Relaxed structures from a DFT study of gaseous NbH5; name: niobium pentahydride

They can include metastable forms and fragments. An ion may have rearranged or come apart. Learned potentials proposed many of the starting structures.

The neutral form of NbH5 (5 H and 1 Nb atoms, singlet), relaxed in ωB97X-D3(BJ):
6
pbc="F F F"
Nb -0.171 -0.18 0.117
H 1.192 0.478 0.955
H -0.517 0.281 -1.522
H -0.554 1.504 0.298
H -1.181 -1.404 0.919
H 1.231 -0.68 -0.767

The cation of NbH5 (5 H and 1 Nb atoms, charge +1, doublet), relaxed in ωB97X-D3(BJ):
6
pbc="F F F"
Nb -0.869 0.281 -0.033
H 0.806 0.871 0.472
H 0.078 -0.76 -1.231
H 0.272 1.244 1.062
H -0.979 -1.331 0.555
H 0.692 -0.304 -0.824

The anion of NbH5 (5 H and 1 Nb atoms, charge -1, doublet), relaxed in ωB97X-D3(BJ):
6
pbc="F F F"
Nb -0.145 -0.081 -0.08
H 1.245 0.707 0.677
H -0.704 0.249 -1.805
H -0.592 1.441 0.792
H -1.205 -1.332 0.759
H 1.402 -0.984 -0.343
